Relaxed point defects in Y2Cu2Mg (P4/mbm)

Each is one defect in a periodic cell, named by the atoms that it adds and removes. Nearby atoms may have rearranged, and its site needn't be the most stable one. Unless it was free, the lattice is the bulk crystal's, which may come from another functional.

One interstitial H atom (Cu8HMg4Y8), relaxed in r2SCAN with the lattice free:
21
Lattice="0 0.0001 -7.5013 -7.6044 0.0126 18.7532 -0.0127 7.6046 -18.7532" pbc="T T T"
Mg -0.043 7.571 -22.564
Mg -0.043 7.571 -18.764
Cu -0.969 4.716 -15.09
Y -2.543 6.29 -13.163
Cu -4.77 6.664 -11.289
Cu -0.969 4.716 -11.235
Y -1.27 2.465 -9.412
Y -2.577 6.324 -9.412
Cu -4.77 6.664 -7.535
Y -1.353 2.518 -5.661
Mg -3.824 3.789 -3.761
Y -6.375 5.112 -1.911
Mg -3.824 3.789 -0.06
Cu -2.905 0.913 -0.037
Y -6.323 5.029 1.84
Cu -2.905 0.913 3.717
Cu -6.714 2.869 3.786
Y -5.092 1.247 5.591
H -6.695 2.85 5.591
Cu -6.714 2.869 7.396
Y -5.136 1.291 9.341
